Relaxed structures from a DFT study of the aqueous cleavage of the Si-Si bond of SiH-Si under the dimer of a nine-atom cage cut from Si(100) and capped with H (a cluster model of silicon) by HF; 3 further explicit waters

They can include metastable forms and fragments. Learned potentials proposed many of the starting structures.

The reactants' complex (1 F, 21 H, 3 O and 9 Si atoms, singlet), relaxed in B3LYP-D4 in a continuum of water:
34
pbc="F F F"
Si 0.414 -3.442 -0.043
Si 0.697 -2.946 2.235
Si -1.291 -2.008 3.076
Si -1.985 -0.155 1.802
Si -2.146 -0.776 -0.458
Si 0.098 -1.289 -0.94
Si 1.37 0.148 0.46
Si 2.341 -1.277 2.062
Si -0.219 1.388 1.674
F -0.727 1.325 -3.911
O 1.592 1.736 -3.364
O 1.119 3.685 -1.6
O -1.552 3.129 -1.943
H -0.744 -4.334 -0.32
H 1.643 -4.09 -0.578
H 1.11 -4.115 3.06
H -2.364 -3.042 3.073
H -1.08 -1.584 4.489
H -3.243 0.417 2.359
H -2.646 0.374 -1.262
H -3.045 -1.938 -0.692
H 0.451 -1.188 -2.381
H 2.358 0.982 -0.276
H 2.613 -0.571 3.343
H 3.616 -1.873 1.575
H 0.304 1.798 3.006
H -0.659 2.61 0.947
H 0.141 3.54 -1.588
H 1.537 2.437 -2.653
H 2.015 0.967 -2.95
H 1.415 3.532 -0.69
H 0.263 1.454 -3.692
H -1.422 2.436 -2.622
H -1.974 2.671 -1.2

The products' complex (1 F, 21 H, 3 O and 9 Si atoms, singlet), relaxed in B3LYP-D4 in a continuum of water:
34
pbc="F F F"
Si -2.216 0.247 -0.583
Si -0.788 0.436 1.275
Si 0.061 2.621 1.112
Si 1.205 3.015 -0.909
Si 0.185 2.055 -2.804
Si -0.682 -0.074 -2.329
Si 1.093 -1.297 -1.395
Si 0.962 -1.107 0.951
Si 3.454 2.383 -0.641
F 2.451 -0.434 -1.834
O -1.41 -2.589 3.846
O -0.992 -2.911 -0.862
O -2.538 -3.139 1.378
H -3.201 -0.859 -0.464
H -2.975 1.515 -0.771
H -1.479 0.269 2.585
H 0.991 2.913 2.24
H -1.079 3.577 1.217
H 1.22 4.494 -1.123
H 1.186 2.007 -3.906
H -0.916 2.96 -3.242
H -1.272 -0.707 -3.541
H 1.384 -2.634 -1.96
H 0.687 -2.41 1.608
H 2.229 -0.567 1.515
H 3.598 1.188 0.224
H 4.121 2.13 -1.944
H -2.132 -2.916 2.249
H 4.165 3.509 0.026
H -0.456 -2.753 3.772
H -1.523 -2.985 -0.029
H -0.573 -3.778 -0.962
H -1.475 -1.636 4.016
H -3.284 -2.526 1.284

An intermediate (1 F, 21 H, 3 O and 9 Si atoms, singlet), relaxed in B3LYP-D4 in a continuum of water:
34
pbc="F F F"
Si -0.935 -3.321 -1.572
Si -1.41 -1.089 -2.139
Si -3.091 -0.321 -0.693
Si -2.389 -0.317 1.549
Si -1.524 -2.439 2.049
Si 0.132 -3.05 0.504
Si 1.586 -1.245 0.08
Si 0.631 -0.007 -1.696
Si -0.786 1.369 1.986
F 2.981 -1.902 -0.521
O 1.824 2.695 0.865
O 1.02 4.285 -1.025
O 3.773 1.335 -0.209
H -0.028 -3.95 -2.573
H -2.162 -4.157 -1.472
H -1.812 -0.932 -3.567
H -3.478 1.06 -1.107
H -4.297 -1.178 -0.895
H -3.653 -0.211 2.352
H -0.93 -2.44 3.419
H -2.57 -3.504 2.034
H 0.898 -4.252 0.943
H 2.008 -0.493 1.284
H 1.543 -0.2 -2.861
H 0.488 1.449 -1.458
H -1.771 2.528 1.997
H -0.7 1.136 3.486
H 0.982 2.091 1.163
H 1.496 3.319 0.13
H 4.319 0.87 0.446
H 0.462 5.007 -0.692
H 0.449 3.787 -1.633
H 2.566 2.123 0.471
H 4.381 1.953 -0.646
